Relaxed structures from a DFT study of these cases:
- a Ga vacancy near the interface of amorphous Al2O3 on amorphous InGaZnO4
- a Ga vacancy with added H near the interface of amorphous Al2O3 on amorphous InGaZnO4

They can include metastable forms and reference structures, such as a clean host or a free molecule. Learned potentials proposed many of the starting structures, and made any amorphous part.

A periodic cell (Al52Ga19HIn20O158Zn20, charge -2), relaxed in r2SCAN:
270
Lattice="11 0 0 0 11 0 0 0 25.6374" pbc="T T T"
O 7.594 9.473 0.212
O 0.3 9.909 0.242
Ga 8.308 3.754 0.32
In 2.573 3.936 0.483
Zn 6.937 0.235 0.682
Zn 3.573 0.523 0.683
O 5.721 7.18 0.671
Ga 5.697 5.288 1.095
O 8.954 5.339 1.101
In 3.579 7.5 1.097
O 1.389 7.704 1.124
In 9.425 9.079 1.072
O 5.854 3.209 1.183
In 10.941 6.137 1.173
O 3.84 5.376 1.284
O 3.067 2.195 1.622
O 9.089 2.671 1.613
O 3.35 9.774 1.564
O 0.393 0.957 1.739
Zn 10.994 2.879 1.652
Zn 1.476 9.618 1.868
O 0.922 4.472 2.177
O 5.78 0.273 2.301
O 8.806 10.572 2.48
Ga 5.819 2.09 2.591
O 9.652 7.525 2.551
O 6.38 5.532 2.881
Zn 8.429 5.805 2.985
Ga 10.381 0.278 3.111
O 4.27 7.668 3.113
Ga 2.836 2.013 3.426
Zn 8.853 2.852 3.53
O 0.411 9.707 3.516
In 4.273 9.852 3.476
O 1.078 6.728 3.717
O 7.191 2.003 3.815
O 4.592 2.64 3.889
O 2.863 0.313 4.05
Zn 4.998 4.652 4.019
Ga 1.34 4.876 3.968
Ga 10.734 7.963 4.008
In 7.393 10.886 4.186
O 1.616 2.99 4.348
O 9.309 4.54 4.267
Zn 2.888 7.114 4.379
In 5.997 7.292 4.355
O 6.046 9.351 4.387
O 10.1 1.443 4.497
O 3.201 5.163 4.55
O 7.886 6.868 5.064
Zn 1.626 10.206 5.083
O 2.989 8.853 5.182
O 6.172 4.146 5.535
O 8.761 10.041 5.535
Ga 5.629 2.365 5.573
Zn 0.068 2.948 5.662
O 10.607 8.079 5.796
O 6.447 0.794 5.944
O 0.814 4.893 5.866
In 8.244 4.944 6.007
O 4.98 6.837 6.165
In 2.735 3.987 6.355
In 9.742 0.542 6.552
O 4.05 2.28 6.59
In 8.628 8.225 6.701
O 0.772 10.713 6.739
Zn 0.268 6.504 6.774
O 9.598 2.65 6.974
In 3.832 8.319 7.061
O 1.393 2.497 7.172
Zn 2.693 0.906 7.289
O 9.392 6.247 7.405
Zn 5.58 5.452 7.476
O 4.015 10.387 7.525
O 1.709 7.646 7.649
O 7.356 4.463 7.843
In 6.211 10.806 7.753
O 3.92 4.52 7.949
O 6.953 8.784 7.885
Ga 0.759 9.251 7.912
O 8.345 0.411 8.157
In 8.027 2.562 8.531
O 6.006 1.93 8.633
Ga 4.347 2.8 8.605
O 10.034 8.986 8.581
In 0.23 3.048 8.838
Zn 8.513 5.505 9.06
O 3.245 1.324 9.208
O 4.096 8.268 9.16
O 5.858 6.154 9.315
O 1.804 9.76 9.376
O 10.864 1.089 9.475
O 9.421 3.789 9.647
Ga 3.76 10.112 9.601
Zn 2.255 7.57 9.689
In 6.23 8.156 9.832
O 5.643 10.443 9.833
O 1.681 3.942 9.996
In 9.264 10.924 10.01
Zn 1.572 0.53 10.131
Ga 9.975 7.885 10.144
O 8.352 7.006 10.266
O 4.545 3.547 10.394
O 0.482 6.909 10.378
Zn 6.036 1.324 10.549
O 8.009 1.533 10.588
Ga 4.787 5.424 10.6
O 3.14 6.372 10.996
Ga 2.905 3.04 11.171
O 9.724 9.368 11.282
O 3.365 9.872 11.547
In 1.195 5.293 11.618
O 2.085 1.497 11.653
In 9.198 2.817 11.735
H 3.312 6.875 11.924
O 6.182 8.661 11.874
Zn 7.619 6.257 12.024
O 5.681 5.859 12.132
O 5.212 1.242 12.245
O 10.98 3.631 12.277
Zn 5.135 10.276 12.297
O 8.216 4.5 12.444
O 2.866 4.196 12.592
O 10.11 1.032 12.736
Ga 0.929 1.279 13.014
Ga 9.819 8.944 13.094
Ga 2.44 9.181 13.053
O 3.269 7.508 13.248
Zn 4.455 4.922 13.349
O 8.395 7.698 13.309
O 0.584 8.328 13.301
O 0.566 5.618 13.63
Ga 6.703 8.413 13.647
Ga 5.945 2.012 13.686
O 7.805 2.151 13.771
O 1.596 10.744 13.793
O 5.904 3.803 14.081
Al 0.074 3.99 14.063
Al 7.768 4.024 14.072
O 6.316 10.18 14.062
O 0.952 2.474 14.367
Al 0.721 7.058 14.536
O 9.548 9.947 14.608
In 9.339 1.063 14.778
O 9.461 3.776 14.864
O 3.227 9.28 15.025
O 7.511 5.553 15.055
Al 3.683 7.539 15.053
O 4.153 5.73 15.223
O 5.789 7.606 15.174
O 5.349 1.436 15.387
Al 2.003 10.437 15.508
O 2.047 6.816 15.631
O 10.303 7.262 15.572
Al 6.233 10.918 15.643
O 3.103 3.418 15.818
Al 5.843 5.723 15.774
Al 2.497 5.09 16.018
Al 8.737 6.501 15.962
Al 1.456 2.526 16.079
O 0.705 4.275 16.08
Al 9.898 8.977 16.063
O 7.864 0.334 16.224
O 2.269 0.973 16.278
O 0.56 9.667 16.322
Al 4.641 2.782 16.377
O 8.258 8.22 16.369
O 10.558 1.876 16.527
Al 9.849 3.589 16.668
O 5.743 4.146 16.77
O 5.602 9.754 16.791
Al 6.559 8.207 16.89
O 8.087 2.86 17.244
O 8.986 5.189 17.181
O 4.036 7.661 17.303
O 6.663 6.389 17.365
Al 7.298 4.405 17.577
O 2.809 10.189 17.746
Al 7.924 1.193 17.76
O 2.548 5.247 17.804
Al 4.25 9.302 17.814
O 4.332 1.959 17.907
O 1.589 2.587 18.042
Al 1.067 9.605 18.029
Al 2.686 1.055 18.111
Al 2.795 6.901 18.301
O 10.362 3.536 18.492
O 1.419 7.965 18.536
O 10.227 9.114 18.499
O 6.519 0.562 18.643
Al 10.915 1.795 18.582
Al 1.19 4.327 18.589
O 6.789 8.517 18.695
O 0.894 0.209 18.809
O 9.338 0.837 18.757
O 0.158 5.769 18.885
Al 7.24 6.81 19.125
Al 9.491 5.073 19.186
Al 10.738 7.464 19.241
O 7.501 4.77 19.312
O 8.981 6.861 19.337
Al 5.151 1.542 19.448
O 4.599 9.361 19.632
Al 9.512 10.308 19.619
Al 6.418 9.988 19.756
O 3.373 0.926 19.88
O 3.484 6.752 19.938
O 1.905 4.253 20.316
O 5.985 6.412 20.342
O 0.473 1.922 20.423
O 6.02 2.826 20.446
O 8.027 10.173 20.493
Al 0.999 0.21 20.691
Al 4.871 7.783 20.729
Al 6.195 4.648 20.763
O 2.11 9.778 20.849
O 5.603 0.376 20.869
O 9.793 4.725 20.926
Al 3.796 10.507 20.918
Al 2.971 5.484 21.038
O 0.146 7.505 20.979
O 10.474 10.365 21.06
Al 1.318 3.011 21.447
O 6.223 8.788 21.474
O 4.402 4.588 21.626
Al 6.618 1.676 21.807
Al 0.073 5.806 21.782
Al 1.7 8.184 21.76
O 3.635 8.222 22.013
O 1.84 6.276 22.143
Al 7.617 9.626 22.12
O 8.29 2.346 22.245
O 7.218 4.863 22.295
Al 8.905 4.2 22.377
O 1.02 0.476 22.518
O 2.711 2.467 22.486
O 0.442 3.965 22.624
O 3.893 10.94 22.744
Al 4.164 3.381 22.904
Al 10.636 10.246 22.852
O 7.011 0.107 23.003
O 9.082 9.082 22.98
O 5.636 2.417 23.119
O 9.811 5.958 23.072
Al 2.49 0.86 23.294
O 0.791 8.862 23.271
O 5.048 6.426 23.626
Al 4.162 7.893 23.641
Al 6.602 5.747 23.713
Al 5.371 10.818 23.73
Al 9.293 7.47 23.76
Al 8.718 1.722 23.869
O 10.019 0.533 24.177
O 9.325 3.55 24.203
O 7.599 7.157 24.198
Al 0.114 3.928 24.322
O 5.373 9.116 24.256
O 4.069 3.472 24.674
O 2.841 8.028 24.767
O 2.167 0.537 24.957
Al 5.727 2.645 25.021
Al 1.06 8.392 25.014
O 6.702 4.592 25.099
O 5.206 0.81 25.206
O 7.518 1.948 25.179
O 0.993 5.147 25.21
O 10.274 7.668 25.228
Al 6.571 8.21 25.208
O 0.595 2.573 25.344
Al 0.462 0.737 25.507

A periodic cell (Al52Ga19HIn20O158Zn20, charge -2), relaxed in r2SCAN:
270
Lattice="11 0 0 0 11 0 0 0 25.6374" pbc="T T T"
O 7.604 9.475 0.239
Ga 8.375 3.739 0.259
O 0.31 9.91 0.264
In 2.595 3.938 0.49
Zn 6.934 0.23 0.708
Zn 3.589 0.511 0.669
O 5.758 7.172 0.762
Ga 5.718 5.269 1.111
O 8.976 5.319 1.133
In 3.596 7.482 1.11
In 9.434 9.079 1.084
O 5.838 3.2 1.2
In 10.948 6.131 1.176
O 1.396 7.701 1.171
O 3.859 5.36 1.331
O 3.072 2.183 1.615
O 9.095 2.657 1.606
Zn 10.998 2.878 1.638
O 3.359 9.781 1.584
O 0.412 0.957 1.751
Zn 1.485 9.623 1.88
O 0.921 4.468 2.189
O 5.793 0.267 2.335
O 8.799 10.584 2.487
Ga 5.806 2.091 2.599
O 9.632 7.534 2.57
O 6.385 5.503 2.915
Zn 8.44 5.791 2.982
Ga 10.373 0.292 3.103
O 4.254 7.659 3.13
Ga 2.82 2.002 3.408
Zn 8.825 2.859 3.495
O 0.395 9.712 3.52
In 4.276 9.847 3.485
O 7.166 2.023 3.846
O 1.042 6.717 3.756
O 4.57 2.642 3.891
Zn 4.963 4.649 4.011
Ga 1.324 4.866 3.972
Ga 10.713 7.974 4.014
O 2.877 0.32 4.073
In 7.375 10.881 4.171
O 1.614 2.981 4.343
O 9.303 4.517 4.289
In 5.996 7.27 4.325
Zn 2.857 7.112 4.361
O 6.044 9.328 4.397
O 10.079 1.443 4.503
O 3.177 5.163 4.575
O 7.879 6.862 5.064
Zn 1.615 10.213 5.054
O 2.969 8.852 5.169
Ga 5.618 2.353 5.545
O 8.738 10.039 5.532
Zn 0.033 2.936 5.611
O 6.128 4.145 5.556
O 10.588 8.085 5.81
O 6.39 0.761 5.919
O 0.784 4.859 5.874
In 8.204 4.937 5.996
O 4.992 6.819 6.155
In 2.709 3.966 6.353
In 9.734 0.533 6.54
O 4.037 2.263 6.59
Zn 0.216 6.471 6.744
In 8.594 8.22 6.68
O 0.756 10.698 6.712
O 9.593 2.645 6.992
In 3.823 8.295 7.014
O 1.373 2.452 7.123
Zn 2.653 0.877 7.239
Zn 5.558 5.419 7.449
O 9.35 6.236 7.402
O 3.997 10.37 7.506
O 1.687 7.608 7.581
In 6.178 10.781 7.732
O 7.324 4.444 7.84
Ga 0.713 9.2 7.838
O 6.918 8.773 7.876
O 3.897 4.491 7.969
O 8.285 0.415 8.108
In 7.982 2.553 8.517
Ga 4.324 2.735 8.548
O 9.983 8.979 8.52
O 5.976 1.864 8.611
In 0.148 3.023 8.742
Zn 8.485 5.488 9.05
O 4.067 8.236 9.106
O 3.219 1.262 9.197
O 5.811 6.093 9.337
O 1.746 9.726 9.31
O 10.78 1.062 9.383
Ga 3.697 10.076 9.52
O 9.377 3.779 9.644
Zn 2.197 7.416 9.552
In 6.16 8.118 9.785
O 5.606 10.378 9.878
In 9.181 10.92 9.939
Zn 1.476 0.507 10.018
O 1.623 3.762 9.952
Ga 9.91 7.878 10.075
O 8.255 7.025 10.224
O 0.358 6.831 10.27
O 4.544 3.437 10.359
Ga 4.546 5.333 10.412
Zn 5.988 1.325 10.534
O 7.964 1.538 10.58
O 2.972 6.174 10.736
Ga 2.88 2.886 11.085
O 9.545 9.362 11.196
In 1.222 5.226 11.516
O 3.309 9.798 11.451
O 2.04 1.354 11.605
In 9.175 2.823 11.715
Zn 7.665 6.285 11.987
O 5.912 8.449 11.968
O 5.464 5.883 12.092
H 5.194 6.829 12.134
O 5.176 1.19 12.241
Zn 5.077 10.239 12.211
O 10.942 3.638 12.28
O 8.126 4.517 12.388
O 2.849 4.023 12.513
O 10.114 1.014 12.715
Ga 2.156 9.171 12.714
Ga 0.924 1.251 12.998
O 0.44 8.324 12.993
Ga 9.71 8.973 13.006
O 8.308 7.734 13.248
Zn 4.296 4.772 13.416
Ga 5.944 2.003 13.649
O 0.771 5.575 13.578
O 2.765 7.701 13.62
O 7.813 2.176 13.741
Ga 6.663 8.46 13.698
O 1.648 10.665 13.771
O 5.885 3.804 13.981
Al 7.754 4.044 14.045
O 6.366 10.245 14.016
Al 0.134 4.001 14.053
Al 0.974 7.119 14.306
O 0.962 2.426 14.364
O 9.598 9.977 14.537
In 9.382 1.115 14.761
O 9.482 3.822 14.817
O 7.505 5.583 15.006
O 4.138 5.778 15.178
O 5.832 7.652 15.207
O 10.383 7.289 15.271
Al 3.543 7.543 15.26
O 5.387 1.471 15.385
O 3.363 9.374 15.494
Al 1.965 10.456 15.486
Al 6.33 10.983 15.609
O 3.111 3.432 15.817
Al 5.843 5.809 15.775
Al 8.862 6.49 15.808
O 1.953 6.789 15.771
Al 9.994 8.936 15.912
O 0.71 4.252 16.043
Al 1.462 2.504 16.102
Al 2.435 5.085 16.08
O 7.941 0.396 16.204
O 2.276 0.939 16.321
O 8.383 8.188 16.325
Al 4.664 2.819 16.392
O 0.593 9.661 16.354
O 10.565 1.896 16.518
Al 9.88 3.632 16.657
O 5.774 4.198 16.719
O 5.74 9.799 16.759
Al 6.688 8.245 16.913
O 9.048 5.251 17.103
Al 4.084 9.381 17.116
O 8.118 2.929 17.219
O 4.047 7.636 17.234
O 6.684 6.428 17.372
Al 7.342 4.499 17.54
Al 7.986 1.264 17.745
O 4.339 2.003 17.918
O 2.579 5.253 17.855
O 2.889 10.21 17.989
O 1.604 2.604 18.056
Al 1.101 9.623 18.113
Al 2.712 1.062 18.19
Al 2.865 6.927 18.358
O 10.374 3.561 18.495
O 1.457 7.956 18.538
O 6.549 0.653 18.589
Al 10.929 1.823 18.639
O 10.311 9.148 18.624
Al 1.245 4.332 18.679
O 6.915 8.582 18.671
O 0.923 0.259 18.843
O 9.344 0.852 18.801
O 0.206 5.76 18.986
Al 7.304 6.866 19.13
Al 9.521 5.085 19.248
O 7.556 4.828 19.286
O 9.042 6.876 19.349
Al 10.792 7.48 19.287
Al 5.178 1.611 19.463
Al 6.431 10.103 19.613
Al 9.486 10.305 19.676
O 3.455 0.98 19.94
O 4.778 9.385 19.886
O 3.551 6.775 19.978
O 6.027 2.956 20.403
O 1.989 4.237 20.36
O 6.055 6.493 20.351
O 0.498 1.958 20.457
O 7.977 10.067 20.511
Al 0.984 0.23 20.739
Al 6.233 4.747 20.778
O 5.773 0.503 20.89
Al 4.952 7.851 20.863
O 2.107 9.8 20.869
Al 3.803 10.497 20.914
O 9.796 4.708 20.976
O 0.177 7.538 21.019
Al 3.012 5.519 21.074
O 10.434 10.441 21.118
Al 1.36 3.023 21.499
Al 6.624 1.851 21.743
O 4.448 4.653 21.682
Al 0.086 5.824 21.806
Al 1.729 8.188 21.806
O 6.237 8.622 21.925
O 3.611 8.2 22.088
O 1.848 6.271 22.161
Al 7.639 9.567 22.171
O 8.291 2.334 22.285
O 7.24 4.886 22.321
O 2.756 2.471 22.517
Al 8.929 4.197 22.459
O 1.05 0.487 22.552
O 0.477 3.982 22.652
O 3.961 10.944 22.732
Al 4.19 3.417 22.93
Al 10.659 10.231 22.89
O 9.13 9.065 23.006
O 5.668 2.453 23.121
O 9.839 6.007 23.07
O 7.155 0.081 23.157
Al 2.542 0.852 23.303
O 0.83 8.875 23.308
Al 4.191 7.91 23.698
Al 8.48 1.349 23.789
Al 6.627 5.759 23.755
O 5.067 6.436 23.758
Al 9.305 7.472 23.799
Al 5.421 10.791 23.75
O 9.994 0.471 24.182
O 9.34 3.701 24.235
Al 0.117 3.928 24.341
O 7.632 7.142 24.291
O 5.323 9.146 24.423
O 4.094 3.484 24.695
O 2.845 8.003 24.81
O 2.181 0.523 24.959
Al 5.751 2.662 25.038
Al 1.077 8.387 25.046
O 6.713 4.572 25.122
O 5.221 0.827 25.204
O 7.531 1.931 25.188
O 1.023 5.135 25.235
O 0.59 2.557 25.345
O 10.3 7.665 25.261
Al 6.571 8.198 25.263
Al 0.465 0.734 25.5

A periodic cell (Al52Ga19HIn20O158Zn20, charge -2), relaxed in r2SCAN:
270
Lattice="11 0 0 0 11 0 0 0 25.6374" pbc="T T T"
O 7.604 9.481 0.225
Ga 8.326 3.743 0.318
O 0.312 9.921 0.267
In 2.592 3.942 0.47
Zn 6.951 0.242 0.686
Zn 3.598 0.514 0.669
O 5.759 7.189 0.764
Ga 5.711 5.288 1.093
O 8.974 5.319 1.125
In 3.593 7.494 1.1
In 9.43 9.093 1.068
O 5.87 3.212 1.193
In 10.942 6.151 1.163
O 1.395 7.712 1.16
O 3.854 5.368 1.311
O 3.083 2.193 1.605
O 9.092 2.657 1.629
O 3.348 9.791 1.579
Zn 10.993 2.892 1.654
O 0.415 0.973 1.761
Zn 1.477 9.621 1.891
O 0.908 4.492 2.174
O 5.792 0.276 2.321
O 8.788 10.595 2.477
Ga 5.784 2.096 2.589
O 9.62 7.541 2.553
O 6.374 5.513 2.899
Zn 8.429 5.808 2.982
Ga 10.361 0.3 3.1
O 4.225 7.673 3.122
Ga 2.797 2.011 3.393
Zn 8.794 2.858 3.514
O 0.381 9.724 3.525
In 4.255 9.862 3.482
O 1.029 6.747 3.744
O 7.131 2.029 3.861
O 4.546 2.652 3.875
Zn 4.941 4.658 3.99
Ga 1.304 4.896 3.951
Ga 10.689 7.989 4.009
O 2.847 0.329 4.061
In 7.348 10.887 4.162
O 1.589 3.001 4.319
O 9.273 4.521 4.293
In 5.973 7.279 4.298
Zn 2.839 7.134 4.368
O 6.024 9.332 4.376
O 10.054 1.447 4.502
O 3.154 5.182 4.542
O 7.851 6.872 5.048
Zn 1.593 10.242 5.078
O 2.949 8.877 5.18
Ga 5.597 2.359 5.529
O 6.101 4.157 5.533
O 8.706 10.049 5.522
Zn 10.98 2.963 5.576
O 0.744 4.88 5.846
O 10.539 8.082 5.799
O 6.317 0.74 5.912
In 8.156 4.952 5.992
O 4.965 6.862 6.131
In 2.665 3.959 6.295
In 9.705 0.53 6.542
O 4.016 2.288 6.576
Zn 0.163 6.481 6.735
In 8.546 8.236 6.671
O 0.714 10.691 6.73
O 9.551 2.649 6.986
In 3.794 8.316 7.018
O 1.317 2.458 7.076
Zn 2.63 0.932 7.303
Zn 5.509 5.475 7.441
O 9.296 6.249 7.402
O 1.648 7.613 7.604
O 3.895 10.389 7.598
O 7.272 4.442 7.831
In 6.113 10.805 7.753
O 3.821 4.574 7.885
O 6.876 8.796 7.894
Ga 0.702 9.221 7.891
O 8.246 0.429 8.106
In 7.945 2.562 8.528
Ga 4.328 2.865 8.501
O 9.944 9.011 8.507
O 5.932 1.898 8.6
In 0.086 3.007 8.69
Zn 8.418 5.485 9.049
O 4.003 8.14 9.119
O 3.104 1.564 9.21
O 5.783 6.132 9.298
O 1.715 9.791 9.349
O 10.758 1.074 9.412
Zn 2.216 7.188 9.493
Ga 3.64 9.929 9.586
O 9.349 3.787 9.652
In 6.168 8.121 9.83
O 5.501 10.409 9.845
O 1.492 3.835 9.947
In 9.152 10.924 9.937
Zn 1.48 0.564 10.04
Ga 9.815 7.9 10.037
O 0.268 6.833 10.141
O 8.212 7.002 10.235
O 4.534 3.537 10.311
Zn 5.907 1.359 10.514
Ga 4.636 5.435 10.542
O 7.913 1.524 10.578
O 2.877 6.034 10.84
Ga 2.85 2.924 10.908
O 9.515 9.357 11.189
In 0.807 5.246 11.374
O 3.308 9.797 11.485
O 2.071 1.427 11.617
In 9.131 2.756 11.751
O 6.043 8.618 11.899
Zn 7.494 6.217 11.997
H 2.92 4.925 12.101
O 5.561 5.85 12.082
Zn 5.096 10.277 12.223
O 5.194 1.214 12.26
O 10.912 3.583 12.291
O 8.198 4.505 12.427
O 3.026 4.037 12.519
O 10.15 0.974 12.715
Ga 2.138 9.137 12.709
O 0.432 8.262 12.931
Ga 0.956 1.223 12.999
Ga 9.687 8.897 12.988
O 8.298 7.669 13.254
Zn 4.598 4.86 13.422
O 0.81 5.535 13.488
O 2.753 7.691 13.634
Ga 6.013 1.942 13.682
O 7.886 2.13 13.737
Ga 6.651 8.43 13.656
O 1.657 10.631 13.773
O 6.375 10.222 14.045
O 5.981 3.725 14.079
Al 0.169 3.982 14.064
Al 7.814 4.023 14.077
O 1.034 2.426 14.336
Al 1.01 7.07 14.263
O 9.629 9.919 14.515
In 9.416 1.038 14.767
O 9.523 3.833 14.83
O 7.527 5.549 15.05
O 4.184 5.76 15.188
O 10.418 7.239 15.232
O 5.876 7.64 15.219
Al 3.556 7.518 15.263
O 5.429 1.436 15.415
O 3.397 9.346 15.503
Al 1.997 10.422 15.49
Al 6.351 10.941 15.64
O 1.971 6.731 15.743
O 3.153 3.4 15.82
Al 5.873 5.815 15.827
Al 8.9 6.453 15.805
Al 10.038 8.886 15.886
O 0.75 4.232 16.009
Al 1.501 2.483 16.087
Al 2.485 5.049 16.077
O 7.974 0.349 16.216
O 2.297 0.913 16.312
O 8.445 8.149 16.344
Al 4.707 2.8 16.402
O 0.616 9.625 16.352
O 10.595 1.874 16.483
Al 9.906 3.604 16.651
O 5.786 4.194 16.766
O 5.765 9.764 16.794
Al 6.748 8.232 16.919
O 9.084 5.229 17.123
Al 4.107 9.341 17.137
O 8.145 2.905 17.196
O 4.048 7.596 17.232
O 6.716 6.421 17.395
Al 7.372 4.473 17.546
Al 8.008 1.244 17.743
O 4.359 1.981 17.923
O 2.6 5.223 17.853
O 1.623 2.585 18.043
O 2.902 10.187 17.981
Al 1.115 9.602 18.117
Al 2.731 1.041 18.184
Al 2.871 6.897 18.363
O 10.403 3.538 18.483
O 1.472 7.935 18.543
O 6.572 0.643 18.589
Al 10.956 1.803 18.64
O 10.335 9.133 18.647
Al 1.266 4.311 18.679
O 6.959 8.565 18.682
O 0.943 0.242 18.836
O 9.372 0.842 18.792
O 0.23 5.746 18.972
Al 7.322 6.846 19.145
Al 9.546 5.072 19.222
O 7.584 4.785 19.292
Al 10.807 7.464 19.295
O 9.06 6.856 19.356
Al 5.192 1.597 19.473
Al 6.438 10.08 19.6
Al 9.498 10.298 19.679
O 3.438 0.973 19.937
O 4.78 9.343 19.852
O 3.555 6.75 19.981
O 6.059 6.446 20.338
O 0.513 1.944 20.45
O 1.997 4.223 20.366
O 6.056 2.892 20.451
O 7.982 10.094 20.511
Al 1.011 0.215 20.73
Al 6.248 4.693 20.774
Al 4.966 7.82 20.847
O 5.719 0.444 20.859
O 2.13 9.786 20.871
Al 3.842 10.493 20.899
O 9.828 4.717 20.959
O 0.184 7.516 21.034
Al 3.022 5.502 21.084
O 10.453 10.436 21.117
Al 1.373 3.002 21.498
O 4.462 4.636 21.681
Al 6.654 1.715 21.81
Al 0.102 5.808 21.816
Al 1.742 8.186 21.806
O 6.269 8.582 21.889
O 3.626 8.178 22.079
O 1.858 6.253 22.175
Al 7.623 9.595 22.169
O 8.322 2.36 22.254
O 7.255 4.892 22.317
Al 8.933 4.205 22.408
O 1.057 0.493 22.544
O 2.767 2.466 22.522
O 0.472 3.953 22.651
O 3.958 10.932 22.734
Al 4.21 3.401 22.924
Al 10.656 10.254 22.891
O 9.123 9.087 23.017
O 7.07 0.122 23.053
O 5.684 2.447 23.133
O 9.836 5.955 23.103
Al 2.549 0.843 23.297
O 0.827 8.885 23.304
Al 6.633 5.768 23.74
Al 4.198 7.909 23.691
Al 5.418 10.797 23.749
O 5.07 6.433 23.774
Al 9.309 7.472 23.782
Al 8.707 1.683 23.868
O 10.044 0.54 24.203
O 9.344 3.543 24.226
Al 0.128 3.925 24.34
O 7.639 7.145 24.283
O 5.332 9.145 24.406
O 4.103 3.486 24.692
O 2.848 8.015 24.801
O 2.192 0.527 24.958
Al 5.753 2.653 25.028
Al 1.08 8.402 25.038
O 6.729 4.588 25.115
O 5.229 0.826 25.211
O 7.539 1.95 25.199
O 1.009 5.152 25.219
O 10.302 7.674 25.246
Al 6.575 8.201 25.252
O 0.626 2.579 25.367
Al 0.49 0.746 25.515
